Relaxed point defects in KMg3PdAs3O12 (C2/c)

Each is one defect in a periodic cell, named by the atoms that it adds and removes. Nearby atoms may have rearranged, and its site needn't be the most stable one. Unless it was free, the lattice is the bulk crystal's, which may come from another functional.

One O vacancy (As12K4Mg12O47Pd4, charge +2), loosely relaxed in r2SCAN:
79
Lattice="-3.489 6.4592 -6.2107 -3.489 -6.4592 -6.2107 -12.1839 0 -0.0077" pbc="T T T"
O -17.215 -0.061 -11.624
K -7.624 0.106 -10.9
Pd -13.741 -0.032 -10.792
O -12.517 -1.637 -10.706
O -12.502 1.542 -10.481
Mg -10.602 -2.051 -10.117
O -10.227 -0.062 -10.123
As -10.819 1.502 -10.1
O -6.024 -2.175 -10.049
O -8.795 -2.745 -9.193
O -10.466 2.175 -8.565
As -5.708 -1.492 -8.521
O -6.307 0.077 -8.524
Mg -5.785 1.988 -8.415
O -11.335 -2.469 -8.202
O -16.202 -1.508 -8.184
O -5.359 4.005 -8.246
Pd -14.937 0.048 -7.87
O -16.121 1.647 -7.92
As -8.957 -3.612 -7.75
K -8.927 -0.209 -7.788
As -14.892 2.879 -7.783
Mg -15.041 -3.183 -7.729
O -13.694 1.62 -7.714
O -7.728 -4.837 -7.595
O -13.776 -1.541 -7.499
Mg -9.033 3.332 -7.546
O -7.761 4.926 -7.431
O -6.487 -2.43 -7.337
O -12.618 3.986 -7.335
Mg -5.809 -4.41 -7.005
As -12.117 -1.515 -7.031
O -11.502 0.04 -7.016
Mg -11.865 2.016 -6.975
O -7.357 2.191 -7.039
As -6.077 4.958 -7.036
O -13.376 -4.255 -6.898
O -15.151 3.762 -6.365
O -9.073 -2.674 -6.346
O -4.009 -3.769 -6.12
O -10.125 2.686 -5.992
O -11.884 -2.195 -5.488
O -7.661 -0.045 -5.466
As -7.044 1.505 -5.479
O -5.798 4.257 -5.51
As -13.136 -4.959 -5.371
Mg -7.259 -2.021 -5.43
Mg -13.369 4.422 -5.403
O -5.338 1.515 -5.206
O -6.542 -3.996 -5.054
O -12.694 2.449 -5.102
O -5.327 -1.583 -4.954
O -11.467 -4.917 -4.917
Pd -4.12 -0.069 -4.814
Mg -10.23 -3.253 -4.666
O -2.895 -1.61 -4.714
Mg -4.15 3.169 -4.679
O -11.492 4.844 -4.729
As -4.138 -2.906 -4.635
K -10.242 0.13 -4.65
As -10.277 3.615 -4.585
O -2.96 1.505 -4.321
O -7.762 2.437 -4.257
O -13.954 -4.037 -4.179
Mg -13.23 -2.021 -3.916
O -12.84 -0.054 -3.907
As -13.462 1.497 -3.921
O -8.57 -2.186 -3.828
O -10.394 2.665 -3.2
O -11.358 -2.643 -2.977
O -13.204 2.199 -2.398
As -8.355 -1.496 -2.29
O -8.966 0.057 -2.3
Mg -8.569 2.031 -2.297
O -6.695 -1.516 -1.833
K -11.556 -0.103 -1.554
O -6.714 1.634 -1.587
Pd -5.498 0.057 -1.424
O -1.977 0.051 -0.811

One O vacancy (As12K4Mg12O47Pd4, charge +1, atomic moments summing to 1 μB), loosely relaxed in r2SCAN:
79
Lattice="-3.489 6.4592 -6.2107 -3.489 -6.4592 -6.2107 -12.1839 0 -0.0077" pbc="T T T"
O -17.215 -0.058 -11.638
K -7.624 0.126 -10.906
Pd -13.741 -0.035 -10.788
O -12.514 -1.64 -10.71
O -12.514 1.546 -10.443
O -6.02 -2.17 -10.056
Mg -10.605 -2.049 -10.123
O -10.228 -0.059 -10.12
As -10.828 1.504 -10.104
O -8.795 -2.73 -9.203
O -10.471 2.177 -8.568
As -5.716 -1.492 -8.523
O -6.318 0.078 -8.535
Mg -5.805 1.997 -8.431
O -11.347 -2.453 -8.207
O -16.218 -1.509 -8.167
O -5.339 4.007 -8.239
O -16.155 1.656 -7.892
As -8.934 -3.618 -7.765
K -8.932 -0.213 -7.792
Pd -14.977 0.051 -7.776
As -14.921 2.876 -7.775
Mg -15.054 -3.178 -7.696
O -13.721 1.626 -7.661
O -7.7 -4.827 -7.629
Mg -9.029 3.339 -7.567
O -13.788 -1.536 -7.472
O -6.51 -2.428 -7.353
O -7.752 4.92 -7.431
O -12.613 3.998 -7.343
Mg -5.798 -4.4 -6.996
As -12.126 -1.508 -7.03
O -11.508 0.049 -7.013
Mg -11.87 2.027 -6.983
O -7.363 2.188 -7.044
As -6.075 4.96 -7.041
O -13.372 -4.253 -6.905
O -9.071 -2.681 -6.358
O -15.157 3.786 -6.368
O -4.013 -3.775 -6.098
O -10.122 2.692 -6.001
O -11.874 -2.186 -5.488
O -7.669 -0.043 -5.477
As -7.041 1.505 -5.483
O -5.796 4.264 -5.511
As -13.123 -4.958 -5.38
Mg -7.24 -2.019 -5.432
Mg -13.365 4.425 -5.411
O -5.344 1.517 -5.217
O -6.573 -4.003 -5.071
O -12.674 2.457 -5.1
O -11.454 -4.917 -4.952
O -5.329 -1.605 -4.94
Pd -4.098 -0.088 -4.875
Mg -10.228 -3.26 -4.674
O -2.889 -1.649 -4.703
K -10.24 0.141 -4.656
Mg -4.152 3.161 -4.687
O -11.497 4.843 -4.738
As -4.147 -2.932 -4.578
As -10.279 3.622 -4.591
O -2.941 1.511 -4.366
O -7.772 2.437 -4.266
O -13.923 -4.047 -4.177
Mg -13.245 -2.021 -3.929
O -12.832 -0.049 -3.91
As -13.462 1.502 -3.931
O -8.578 -2.175 -3.839
O -10.395 2.674 -3.201
O -11.363 -2.657 -2.977
O -13.206 2.2 -2.404
As -8.348 -1.49 -2.3
O -8.964 0.063 -2.312
Mg -8.562 2.04 -2.304
O -6.689 -1.517 -1.861
K -11.554 -0.099 -1.561
O -6.697 1.641 -1.634
Pd -5.469 0.059 -1.508
O -1.97 0.052 -0.814

N in place of one O atom (As12K4Mg12NO47Pd4, charge -1), loosely relaxed in r2SCAN:
80
Lattice="-3.489 6.4592 -6.2107 -3.489 -6.4592 -6.2107 -12.1839 0 -0.0077" pbc="T T T"
O -17.253 -0.045 -11.68
Pd -13.801 -0.022 -10.858
O -12.522 -1.617 -10.757
K -7.65 0.146 -10.83
O -12.571 1.535 -10.465
Mg -10.634 -2.052 -10.113
O -10.272 -0.076 -10.073
As -10.885 1.484 -10.122
O -6.02 -2.177 -10.048
O -7.801 2.644 -9.417
O -8.788 -2.691 -9.17
O -10.592 2.186 -8.597
As -5.715 -1.513 -8.507
O -6.336 0.04 -8.49
Mg -5.988 2.035 -8.499
O -11.377 -2.433 -8.21
O -16.219 -1.545 -8.182
O -5.263 4.036 -8.161
O -16.272 1.643 -7.917
As -8.91 -3.618 -7.753
Mg -15.027 -3.202 -7.791
Pd -15.03 0.047 -7.779
As -15.04 2.847 -7.773
Mg -8.926 3.286 -7.83
O -7.671 -4.823 -7.664
K -8.918 -0.165 -7.745
O -13.799 1.65 -7.642
O -13.817 -1.534 -7.41
O -7.723 4.924 -7.368
O -6.489 -2.454 -7.325
O -12.594 4.034 -7.34
Mg -5.785 -4.406 -6.98
O -13.394 -4.285 -7.002
As -12.148 -1.488 -7.028
O -11.536 0.073 -7.023
Mg -11.918 2.059 -7.022
As -6.051 4.969 -6.989
O -7.313 2.161 -6.915
O -15.186 3.769 -6.357
O -9.059 -2.692 -6.346
O -3.973 -3.839 -6.14
O -10.097 2.707 -6.099
O -11.826 -2.145 -5.491
O -5.779 4.278 -5.453
As -13.25 -4.892 -5.397
Mg -7.087 -2.063 -5.351
O -7.589 -0.095 -5.395
As -7.002 1.478 -5.387
Mg -13.384 4.446 -5.435
O -6.641 -4.079 -5.122
O -12.683 2.461 -5.126
O -5.341 1.502 -5.019
O -11.565 -4.894 -4.949
O -5.151 -1.818 -4.802
O -11.515 4.824 -4.798
Mg -10.249 -3.286 -4.679
Pd -4.105 -0.123 -4.678
K -10.199 0.163 -4.694
As -10.263 3.634 -4.688
As -3.752 -3.013 -4.635
Mg -4.148 3.154 -4.647
O -2.783 -1.544 -4.547
N -14.149 -3.897 -4.281
O -2.926 1.525 -4.308
O -7.796 2.421 -4.213
O -8.58 -2.192 -3.851
Mg -13.156 -2.012 -3.883
O -12.764 -0.021 -3.907
As -13.446 1.511 -3.939
O -10.393 2.69 -3.286
O -11.378 -2.664 -2.961
O -8.94 0.06 -2.355
O -13.181 2.198 -2.407
As -8.325 -1.497 -2.318
Mg -8.557 2.04 -2.308
O -6.654 -1.526 -1.934
O -6.674 1.648 -1.66
K -11.54 -0.112 -1.556
Pd -5.434 0.051 -1.56
O -1.945 0.065 -0.758

N in place of one O atom (As12K4Mg12NO47Pd4, charge +1), loosely relaxed in r2SCAN:
80
Lattice="-3.489 6.4592 -6.2107 -3.489 -6.4592 -6.2107 -12.1839 0 -0.0077" pbc="T T T"
O -17.197 -0.102 -11.728
Pd -13.717 -0.047 -10.929
K -7.601 0.146 -10.858
O -12.48 -1.631 -10.79
O -12.515 1.53 -10.541
Mg -10.602 -2.037 -10.112
O -10.226 -0.057 -10.117
As -10.839 1.499 -10.133
O -5.999 -2.181 -10.044
O -7.811 2.684 -9.436
O -8.779 -2.689 -9.173
O -10.575 2.187 -8.599
As -5.723 -1.51 -8.503
O -6.345 0.042 -8.487
Mg -5.994 2.035 -8.488
O -11.387 -2.438 -8.217
O -5.263 4.019 -8.169
O -16.226 -1.532 -8.139
O -16.255 1.619 -7.93
As -8.923 -3.615 -7.765
Mg -15.013 -3.187 -7.771
K -8.939 -0.148 -7.763
Pd -15.023 0.055 -7.802
As -15.02 2.856 -7.783
Mg -8.942 3.27 -7.756
O -13.791 1.636 -7.68
O -7.693 -4.835 -7.639
O -13.825 -1.515 -7.391
O -7.721 4.929 -7.391
O -6.481 -2.463 -7.319
O -12.583 4.005 -7.342
Mg -5.803 -4.424 -6.995
O -13.388 -4.286 -6.981
As -12.138 -1.49 -7.025
O -11.533 0.069 -7.027
Mg -11.909 2.04 -7.019
As -6.041 4.966 -6.997
O -7.314 2.184 -6.927
O -9.078 -2.691 -6.358
O -15.175 3.749 -6.358
O -10.09 2.679 -6.082
O -3.968 -3.769 -6.045
O -11.838 -2.161 -5.493
O -5.772 4.279 -5.465
As -13.147 -4.982 -5.437
Mg -7.254 -2.043 -5.417
O -7.634 -0.063 -5.41
As -7.027 1.495 -5.397
Mg -13.353 4.409 -5.434
O -6.576 -4.014 -5.101
O -12.686 2.445 -5.106
O -11.448 -4.961 -5.007
O -5.346 1.53 -5.03
O -5.371 -1.635 -4.763
O -11.461 4.824 -4.807
Mg -10.232 -3.27 -4.67
K -10.236 0.15 -4.673
Mg -4.145 3.19 -4.654
As -10.228 3.611 -4.677
As -4.136 -2.851 -4.63
Pd -4.149 -0.051 -4.6
O -2.909 -1.63 -4.482
O -2.946 1.534 -4.269
N -13.87 -4.019 -4.179
O -7.796 2.445 -4.219
Mg -13.184 -2.027 -3.899
O -12.833 -0.048 -3.912
As -13.446 1.507 -3.912
O -8.595 -2.195 -3.844
O -10.381 2.699 -3.262
O -11.372 -2.67 -2.972
O -13.161 2.187 -2.375
As -8.326 -1.504 -2.312
O -8.93 0.054 -2.338
Mg -8.563 2.036 -2.324
O -6.648 -1.533 -1.913
O -6.671 1.631 -1.687
K -11.537 -0.148 -1.583
Pd -5.438 0.041 -1.561
O -1.942 0.065 -0.775
